Relaxed structures: RbMnI3

In RbMnI3, one Mn atom in 6 was replaced by Al, Co or Cu. All runs used one cell of 30 atoms, in which the atoms and the lattice relaxed.

RbMnI3 (P63/mmc), spin-polarized, relaxed in r2SCAN (VASP):
{"group": "P6_3/mmc", "cell": {"a": 8.174, "c": 6.907}, "sites": [["I", "6h", 0.1647, 0.3294, 0.25], ["Mn", "2a", 0, 0, 0], ["Rb", "2d", "1/3", "2/3", 0.75]]}

RbMnI3 (P63/mmc), spin-polarized, relaxed in PBEsol (VASP):
{"group": "P6_3/mmc", "cell": {"a": 7.987, "c": 6.691}, "sites": [["I", "6h", 0.1661, 0.3322, 0.75], ["Mn", "2a", 0, 0, 0], ["Rb", "2c", "1/3", "2/3", 0.25]]}

Al substituting for Mn in RbMnI3 (P63/mmc), 1 in 6, spin-polarized, relaxed in r2SCAN (VASP):
{"group": "R-3", "cell": {"a": 14.187, "c": 20.784}, "sites": [["Al", "3a", 0, 0, 0], ["I", "18f", 0.0236, 0.1756, 0.4172], ["I", "18f", 0.024, 0.1755, 0.0853], ["I", "18f", 0.0246, 0.1762, 0.7485], ["Mn", "3b", 0, 0, 0.5], ["Mn", "6c", 0, 0, 0.1702], ["Mn", "6c", 0, 0, 0.3349], ["Rb", "18f", 0.0003, 0.6661, 0.75]]}

Al substituting for Mn in RbMnI3 (P63/mmc), 1 in 6, spin-polarized, relaxed in PBEsol (VASP):
{"group": "R-3", "cell": {"a": 13.806, "c": 20.328}, "sites": [["Al", "3a", 0, 0, 0], ["I", "18f", 0.0018, 0.1674, 0.4177], ["I", "18f", 0.0029, 0.1646, 0.0864], ["I", "18f", 0.0036, 0.1694, 0.7465], ["Mn", "3b", 0, 0, 0.5], ["Mn", "6c", 0, 0, 0.176], ["Mn", "6c", 0, 0, 0.3356], ["Rb", "18f", 0.0006, 0.3349, 0.2505]]}

Co substituting for Mn in RbMnI3 (P63/mmc), 1 in 6, spin-polarized, relaxed in r2SCAN (VASP):
{"group": "R-3", "cell": {"a": 14.143, "c": 20.577}, "sites": [["Co", "3a", 0, 0, 0], ["I", "18f", 0.0216, 0.1717, 0.08], ["I", "18f", 0.0229, 0.1755, 0.4161], ["I", "18f", 0.0237, 0.1761, 0.7517], ["Mn", "3b", 0, 0, 0.5], ["Mn", "6c", 0, 0, 0.1647], ["Mn", "6c", 0, 0, 0.3318], ["Rb", "18f", 0.0011, 0.6691, 0.0825]]}

Co substituting for Mn in RbMnI3 (P63/mmc), 1 in 6, spin-polarized, relaxed in PBEsol (VASP):
{"group": "R-3", "cell": {"a": 13.768, "c": 19.995}, "sites": [["Co", "3a", 0, 0, 0], ["I", "18f", 0.0005, 0.8335, 0.5837], ["I", "18f", 0.0005, 0.1627, 0.08], ["I", "18f", 0.001, 0.1671, 0.7514], ["Mn", "3b", 0, 0, 0.5], ["Mn", "6c", 0, 0, 0.1652], ["Mn", "6c", 0, 0, 0.3328], ["Rb", "18f", 0.0006, 0.331, 0.9168]]}

Cu substituting for Mn in RbMnI3 (P63/mmc), 1 in 6, spin-polarized, relaxed in r2SCAN (VASP):
{"group": "R-3", "cell": {"a": 14.067, "c": 20.623}, "sites": [["Cu", "3a", 0, 0, 0], ["I", "18f", 0, 0.1652, 0.4162], ["I", "18f", 0.0002, 0.8367, 0.9192], ["I", "18f", 0.0014, 0.1657, 0.752], ["Mn", "3b", 0, 0, 0.5], ["Mn", "6c", 0, 0, 0.163], ["Mn", "6c", 0, 0, 0.332], ["Rb", "18f", 0.0007, 0.33, 0.9164]]}

Cu substituting for Mn in RbMnI3 (P63/mmc), 1 in 6, spin-polarized, relaxed in PBEsol (VASP):
{"group": "R-3", "cell": {"a": 13.742, "c": 19.997}, "sites": [["Cu", "3a", 0, 0, 0], ["I", "18f", 0.0002, 0.1668, 0.4164], ["I", "18f", 0.0009, 0.1656, 0.7525], ["I", "18f", 0.0013, 0.8348, 0.9183], ["Mn", "3b", 0, 0, 0.5], ["Mn", "6c", 0, 0, 0.161], ["Mn", "6c", 0, 0, 0.3329], ["Rb", "18f", 0.002, 0.3308, 0.9149]]}
